Relaxed structures from a DFT study of a Si vacancy near the interface of SiO2 on the polar faces of 4H-SiC

They can include metastable forms and reference structures, such as a clean host or a free molecule. Learned potentials proposed many of the starting structures, and made any amorphous part.

A periodic cell (C91H8O63Si119, charge -4), relaxed in HSE06:
281
Lattice="11.0972 0 0 -0.4268 11.089 0 -0.8096 0.6209 25.9901" pbc="T T T"
C 4.057 4.628 0.514
C 3.162 7.619 0.637
C 7.961 1.044 0.739
C 4.934 1.628 0.655
C 0.967 5.294 0.739
C 6.152 6.857 0.713
C 8.269 9.026 0.711
C 10.848 0.106 0.778
C 1.883 2.376 0.775
C 10.014 3.049 0.801
C 7.031 3.887 0.788
C 9.179 6.063 0.817
C 0.177 8.282 0.813
C 5.302 9.811 0.786
C 2.315 10.557 0.769
Si 2.747 5.844 1.204
Si 3.623 2.89 1.264
Si 5.737 5.123 1.327
Si 7.03 10.324 1.3
Si 1.456 0.657 1.411
Si 6.598 2.173 1.377
Si 0.605 3.575 1.42
Si 8.733 4.317 1.425
Si 7.852 7.315 1.381
Si 4.871 8.081 1.359
Si 1.887 8.813 1.37
Si 9.979 9.491 1.409
Si 4.034 11.036 1.387
Si 9.628 1.36 1.523
Si -0.232 6.577 1.467
C 2.75 5.834 3.125
C 6.589 2.145 3.239
C 3.619 2.892 3.17
C 5.727 5.106 3.204
C 7.872 7.314 3.24
C 4.87 8.065 3.216
C 1.9 8.802 3.233
C 7.032 10.311 3.19
C 4.032 11.029 3.247
C 1.465 0.66 3.271
C 9.602 1.379 3.337
C 0.615 3.604 3.275
C 8.733 4.35 3.274
C -0.226 6.564 3.299
C 9.994 9.512 3.267
Si 2.337 4.121 3.849
Si 6.17 0.423 3.887
Si 3.182 1.171 3.881
Si 0.206 1.89 3.949
Si 8.296 2.625 3.921
Si 5.31 3.383 3.87
Si 10.438 4.841 3.941
Si 7.441 5.59 3.902
Si 4.446 6.335 3.852
Si 1.496 7.065 3.879
Si 9.577 7.792 3.934
Si 6.585 8.568 3.862
Si 3.601 9.297 3.891
Si 0.612 10.015 3.909
Si 8.722 10.742 3.927
C 5.311 3.375 5.747
C 2.342 4.119 5.737
C 4.453 6.335 5.731
C 1.497 7.065 5.731
C 6.582 8.563 5.716
C 6.165 0.411 5.757
C 3.18 1.166 5.764
C 0.198 1.888 5.802
C 8.293 2.618 5.762
C 10.439 4.84 5.787
C 7.445 5.587 5.761
C 9.582 7.795 5.783
C 3.599 9.298 5.764
C 0.615 10.02 5.781
C 8.721 10.742 5.785
Si 1.473 0.657 6.421
Si 9.567 1.387 6.411
Si 6.592 2.134 6.401
Si 3.612 2.891 6.402
Si 0.628 3.631 6.407
Si 5.744 5.112 6.387
Si 2.756 5.846 6.407
Si 4.891 8.062 6.394
Si 1.897 8.777 6.417
Si 10 9.503 6.43
Si 7.011 10.258 6.419
Si 4.035 11.016 6.406
Si 8.732 4.367 6.482
Si -0.233 6.564 6.473
Si 7.872 7.311 6.461
C 8.697 4.182 8.247
C 5.738 5.103 8.245
C -0.077 6.601 8.228
C 7.751 7.425 8.215
C 1.478 0.662 8.297
C 9.594 1.347 8.266
C 6.548 2.113 8.266
C 3.61 2.878 8.287
C 0.644 3.616 8.26
C 2.783 5.818 8.289
C 4.849 8.059 8.274
C 1.899 8.814 8.292
C 10.009 9.511 8.29
C 7.009 10.301 8.296
C 4.027 11.016 8.289
Si 10.007 3.111 8.831
Si 7.036 3.857 8.819
Si 7.87 0.924 8.902
Si 4.88 1.643 8.929
Si 1.897 2.404 8.916
Si 4.057 4.611 8.906
Si 1.016 5.371 8.892
Si 6.209 6.843 8.868
Si 3.167 7.561 8.904
Si 0.17 8.229 8.89
Si 8.28 8.984 8.887
Si 5.312 9.772 8.908
Si 2.329 10.512 8.91
Si -0.671 11.228 8.902
C 10.059 3.095 10.697
C 6.98 3.856 10.675
C 9.172 6.17 10.748
C 7.876 0.931 10.82
C 1.91 2.406 10.826
C 4.039 4.609 10.818
C 1.052 5.345 10.818
C 6.163 6.836 10.782
C 3.188 7.569 10.82
C 0.201 8.306 10.795
C 8.29 9.064 10.797
C 5.308 9.786 10.822
C 2.33 10.527 10.805
C -0.667 11.271 10.799
C 4.881 1.65 10.863
Si 8.758 4.451 10.986
Si -0.311 6.562 11.341
Si 7.927 7.278 11.327
Si 1.468 0.674 11.39
Si 9.59 1.444 11.418
Si 6.616 2.187 11.418
Si 0.594 3.632 11.418
Si 5.784 5.101 11.353
Si 2.75 5.84 11.425
Si 4.908 8.051 11.435
Si 1.886 8.795 11.399
Si 10.008 9.529 11.371
Si 7.028 10.281 11.416
Si 3.602 2.904 11.471
Si 4.024 10.999 11.458
C 8.736 4.315 12.752
C 1.474 0.675 13.265
C 5.817 5.081 13.257
C 2.788 5.857 13.349
C -0.265 6.531 13.319
C 7.882 7.28 13.296
C 1.881 8.796 13.29
C 10.012 9.552 13.262
C 7.016 10.282 13.325
C 9.582 1.449 13.417
C 6.619 2.175 13.369
C 0.565 3.624 13.4
C 4.914 8.057 13.404
C 4.019 10.982 13.398
C 3.583 2.921 13.451
Si 7.652 5.437 13.732
Si 8.36 2.886 13.83
Si 10.183 4.797 13.79
Si 9.59 7.795 13.825
Si 6.173 0.434 13.933
Si 3.16 1.15 13.937
Si 5.353 3.416 13.925
Si 4.555 6.295 13.889
Si 1.421 7.067 13.882
Si 6.664 8.52 13.947
Si 0.611 10.035 13.861
Si 8.731 10.776 13.901
Si 0.215 1.878 13.963
Si 2.245 4.196 14.005
Si 3.555 9.215 14.003
C 8.718 4.396 15.089
H 1.339 7.165 15.338
O 4.769 6.159 15.545
O 9.533 7.952 15.476
O 0.674 10.204 15.524
O 6.06 0.452 15.571
O 2.953 1.035 15.584
O 5.498 3.614 15.581
O 6.971 8.596 15.608
O 8.735 10.531 15.552
O 0.413 1.652 15.651
O 2.021 4.477 15.654
O 3.338 8.96 15.654
Si 8.482 9.016 16.088
Si 1.525 0.543 16.178
H 8.702 4.442 16.174
Si 5.184 4.909 16.478
H 10.382 1.726 17.023
Si 6.203 0.768 17.114
Si 2.42 5.136 17.067
O 2.457 6.75 17.126
Si 3.077 8.25 17.082
O 7.425 1.797 17.341
O 3.897 4.577 17.419
O 6.272 5.269 17.631
O 4.872 1.484 17.732
O 8.748 8.969 17.674
O 4.525 8.2 17.802
O 1.221 11.493 17.798
O 10.015 1.573 17.909
O 6.043 10.443 17.88
O 2.084 9.089 18.065
O 1.52 4.599 18.315
Si 8.608 2.166 18.361
O 8.713 3.785 18.526
Si 5.569 9.089 18.623
O 8.94 6.495 18.712
Si 8.386 8.011 18.903
Si 1.483 10.327 18.905
O 6.777 8.097 19.038
Si 4.544 2.231 19.125
Si 5.859 5.047 19.209
O 2.983 2.609 19.292
O 5.466 3.498 19.427
Si 8.675 5.088 19.478
Si 1.883 3.729 19.635
H 4.819 5.951 19.69
O 0.084 10.029 19.66
O 8.201 1.462 19.767
O 4.866 9.561 19.992
O 7.196 5.244 20.112
O 2.516 10.673 20.137
O 0.518 3.037 20.172
O 9.048 8.609 20.241
O 4.963 1.174 20.267
O 9.759 4.867 20.654
Si 4.062 10.778 20.653
Si -1 9.69 20.805
O 2.432 4.664 20.872
Si 8.681 1.167 21.271
Si -0.522 3.615 21.282
O 9.257 10.98 21.306
O 9.548 2.465 21.725
O 1.048 6.692 21.763
O -0.247 8.998 22.061
O 7.349 0.945 22.186
Si 1.659 5.246 22.18
O 4.519 10.703 22.206
O 0.414 4.218 22.477
Si 0.191 7.627 22.774
Si 5.626 11.541 23.064
O 9.971 6.782 23.225
O 2.537 5.49 23.509
O 5.223 1.583 23.829
O 1.153 7.918 24.038
O 8.849 4.448 24.115
O 4.104 3.696 24.23
O 9.752 2.023 24.334
O 5.063 5.998 24.313
O 3.927 8.184 24.283
O 6.658 8.255 24.296
O 2.363 10.109 24.342
O 6.174 10.654 24.275
O -0.002 11.255 24.346
O 2.637 1.567 24.369
O 8.706 10.378 24.351
Si 9.588 5.869 24.506
Si 3.676 5.169 24.638
Si 4.08 2.203 24.776
Si 2.436 8.562 24.797
Si 5.308 7.514 24.853
Si 7.31 9.675 24.862
Si 1.495 11.32 24.933
Si 9.631 11.625 24.923
Si 8.801 3.117 25.083
O 7.445 2.146 25.346
O -0.097 5.681 25.308
O 8.532 6.744 25.365
H 0.99 3.006 25.672
H 6.256 4.497 25.686
H -0.656 8.858 25.71
H 4.461 10.444 25.685

A periodic cell (C91H8O63Si119, charge -1, net moment 1 μB), relaxed in HSE06:
281
Lattice="11.0972 0 0 -0.4268 11.089 0 -0.8096 0.6209 25.9901" pbc="T T T"
C 4.047 4.622 0.539
C 4.926 1.619 0.681
C 6.143 6.846 0.738
C 3.154 7.609 0.66
C 8.258 9.013 0.731
C 10.835 0.099 0.802
C 7.951 1.031 0.771
C 1.868 2.371 0.803
C 9.999 3.039 0.834
C 7.021 3.876 0.824
C 0.955 5.284 0.765
C 9.169 6.049 0.849
C 0.167 8.265 0.844
C 5.294 9.8 0.806
C 2.302 10.543 0.792
Si 2.735 5.838 1.212
Si 3.614 2.883 1.269
Si 5.727 5.115 1.344
Si 7.021 10.307 1.31
Si 1.444 0.648 1.416
Si 6.589 2.161 1.399
Si 0.587 3.569 1.444
Si 7.841 7.301 1.393
Si 4.866 8.071 1.368
Si 1.879 8.799 1.382
Si 9.968 9.481 1.41
Si 4.022 11.026 1.391
Si 9.616 1.353 1.546
Si 8.722 4.304 1.452
Si -0.243 6.559 1.491
C 3.608 2.885 3.185
C 5.72 5.099 3.239
C 2.73 5.831 3.154
C 4.87 8.056 3.245
C 7.022 10.287 3.219
C 1.455 0.653 3.286
C 6.587 2.134 3.279
C 0.592 3.602 3.318
C 8.717 4.337 3.316
C -0.247 6.541 3.338
C 7.865 7.293 3.269
C 1.889 8.781 3.264
C 9.988 9.502 3.282
C 4.021 11.016 3.26
C 9.584 1.375 3.374
Si 6.158 0.405 3.884
Si 3.174 1.164 3.876
Si 5.298 3.372 3.875
Si 2.325 4.112 3.85
Si 7.438 5.569 3.943
Si 4.429 6.326 3.851
Si 1.464 7.049 3.898
Si 9.566 7.785 3.921
Si 6.59 8.54 3.878
Si 3.594 9.286 3.889
Si 0.606 10.01 3.903
Si 8.714 10.731 3.923
Si 0.196 1.881 3.957
Si 8.288 2.63 3.969
Si 10.398 4.822 3.999
C 2.334 4.114 5.744
C 4.42 6.336 5.737
C 6.152 0.377 5.759
C 3.178 1.159 5.769
C 0.192 1.883 5.819
C 8.28 2.586 5.844
C 5.305 3.366 5.762
C 7.446 5.565 5.827
C 1.442 7.052 5.798
C 9.574 7.795 5.787
C 6.599 8.525 5.783
C 3.594 9.279 5.775
C 0.615 10.017 5.787
C 8.717 10.721 5.787
C 10.374 4.821 5.883
Si 1.476 0.658 6.412
Si 9.569 1.36 6.402
Si 6.568 2.098 6.388
Si 3.606 2.883 6.394
Si 0.627 3.628 6.401
Si 5.711 5.115 6.369
Si 2.731 5.834 6.398
Si -0.29 6.545 6.436
Si 7.893 7.273 6.419
Si 4.882 8.046 6.384
Si 1.892 8.778 6.403
Si 10.006 9.513 6.407
Si 7.01 10.25 6.404
Si 4.024 11.003 6.397
Si 8.64 4.224 6.784
C 6.55 2.067 8.249
C 5.619 5.149 8.234
C 1.49 0.663 8.294
C 9.59 1.322 8.253
C 3.625 2.876 8.283
C 0.717 3.613 8.258
C 2.683 5.856 8.287
C -0.406 6.596 8.339
C 8.028 7.262 8.325
C 4.918 8.051 8.271
C 1.91 8.786 8.285
C 10.03 9.534 8.281
C 7.017 10.262 8.285
C 4.025 11.001 8.286
Si 6.929 3.876 8.618
Si 10.076 3.092 8.687
Si 7.88 0.91 8.891
Si 4.877 1.636 8.928
Si 1.932 2.394 8.918
Si 3.977 4.618 8.907
Si 0.97 5.35 8.916
Si 6.214 6.809 8.886
Si 3.195 7.558 8.911
Si 0.193 8.308 8.906
Si 8.323 9.054 8.901
Si 5.314 9.779 8.912
Si 2.332 10.514 8.911
Si -0.65 11.255 8.9
C 9.27 6.566 8.961
C 9.185 6.203 10.437
C 7.018 3.881 10.528
C 10.056 3.12 10.602
C 7.886 0.936 10.79
C 4.885 1.666 10.847
C 1.917 2.417 10.818
C 4.036 4.618 10.805
C 1.052 5.355 10.811
C 6.173 6.848 10.768
C 3.199 7.578 10.814
C 0.208 8.326 10.785
C 8.307 9.078 10.785
C 5.316 9.797 10.814
C 2.338 10.537 10.799
C -0.653 11.29 10.784
Si 8.757 4.407 10.918
Si 5.792 5.097 11.307
Si -0.254 6.589 11.339
Si 7.895 7.326 11.326
Si 1.481 0.69 11.393
Si 9.598 1.46 11.381
Si 6.625 2.203 11.356
Si 0.596 3.628 11.401
Si 2.767 5.852 11.431
Si 4.909 8.073 11.44
Si 1.909 8.816 11.406
Si 10.024 9.568 11.38
Si 7.028 10.305 11.412
Si 3.606 2.913 11.479
Si 4.033 11.017 11.463
C 8.758 4.417 12.668
C 5.83 5.094 13.199
C -0.285 6.56 13.241
C 7.916 7.295 13.226
C 10.025 9.586 13.246
C 1.485 0.696 13.252
C 6.636 2.216 13.298
C 2.79 5.875 13.335
C 1.889 8.815 13.282
C 7.028 10.308 13.3
C 9.59 1.488 13.369
C 3.591 2.94 13.442
C 0.565 3.644 13.365
C 4.929 8.073 13.381
C 4.031 11.003 13.389
Si 8.37 2.932 13.74
Si 7.649 5.464 13.694
Si 10.196 4.821 13.75
Si 9.603 7.838 13.802
Si 6.187 0.471 13.917
Si 3.169 1.168 13.944
Si 5.367 3.436 13.904
Si 4.57 6.31 13.871
Si 1.423 7.087 13.857
Si 6.676 8.549 13.915
Si 0.626 10.065 13.865
Si 8.736 10.81 13.889
Si 0.225 1.897 13.956
Si 2.247 4.212 14.006
Si 3.569 9.234 14.011
C 8.72 4.425 15.007
H 1.237 7.14 15.304
O 9.549 7.959 15.435
O 6.091 0.521 15.538
O 5.546 3.641 15.539
O 4.819 6.167 15.5
O 7.009 8.577 15.547
O 0.675 10.227 15.513
O 8.743 10.54 15.524
O 2.951 1.05 15.577
O 0.418 1.671 15.625
O 1.986 4.493 15.629
O 3.34 8.963 15.635
H 8.696 4.438 16.093
Si 8.503 9.025 16.079
Si 1.524 0.562 16.192
Si 5.204 4.92 16.465
O 2.461 6.762 17.05
Si 6.22 0.786 17.108
H 10.382 1.762 17.061
Si 2.414 5.147 17.054
Si 3.077 8.263 17.084
O 7.447 1.805 17.332
O 3.894 4.576 17.349
O 6.28 5.286 17.609
O 8.769 8.96 17.649
O 4.884 1.486 17.718
O 4.525 8.211 17.788
O 6.057 10.43 17.806
O 1.217 11.502 17.797
O 10.016 1.56 17.932
O 2.069 9.101 18.04
O 1.533 4.621 18.308
Si 8.612 2.174 18.382
O 8.726 3.796 18.503
Si 5.584 9.1 18.602
O 8.959 6.498 18.693
Si 8.4 8.01 18.894
Si 1.483 10.332 18.914
O 6.789 8.1 18.993
Si 4.551 2.243 19.115
Si 5.877 5.061 19.2
O 2.992 2.633 19.263
O 5.48 3.511 19.384
Si 8.695 5.094 19.471
Si 1.891 3.744 19.636
H 4.826 5.963 19.661
O 0.09 10.035 19.669
O 8.188 1.477 19.781
O 4.902 9.598 19.966
O 7.212 5.258 20.095
O 2.536 10.672 20.12
O 0.527 3.047 20.162
O 9.052 8.619 20.225
O 4.966 1.195 20.262
O 9.769 4.866 20.649
Si 4.078 10.793 20.645
Si -1.001 9.694 20.812
O 2.437 4.678 20.872
Si 8.681 1.173 21.284
Si -0.513 3.614 21.282
O 9.251 10.981 21.31
O 9.56 2.465 21.731
O 1.046 6.696 21.782
O -0.262 8.995 22.072
O 7.355 0.951 22.209
Si 1.66 5.249 22.185
O 4.526 10.707 22.199
O 0.42 4.215 22.479
Si 0.181 7.626 22.787
Si 5.628 11.536 23.071
O 9.965 6.777 23.252
O 2.535 5.488 23.522
O 5.22 1.565 23.855
O 1.135 7.916 24.064
O 8.831 4.445 24.151
O 4.1 3.687 24.262
O 5.064 5.981 24.347
O 3.921 8.17 24.309
O 6.658 8.237 24.324
O 6.165 10.64 24.287
O 2.626 1.564 24.405
O 9.739 2.019 24.358
O 2.366 10.104 24.369
O 8.701 10.365 24.38
O -0.012 11.245 24.372
Si 9.58 5.864 24.526
Si 3.669 5.162 24.646
Si 4.076 2.191 24.789
Si 2.427 8.552 24.806
Si 5.304 7.501 24.867
Si 7.301 9.664 24.87
Si 1.487 11.31 24.946
Si 9.619 11.619 24.935
Si 8.787 3.11 25.103
O -0.109 5.663 25.34
O 7.436 2.13 25.384
O 8.533 6.737 25.404
H 0.965 3.012 25.7
H 6.248 4.487 25.721
H -0.662 8.827 25.741
H 4.458 10.431 25.704
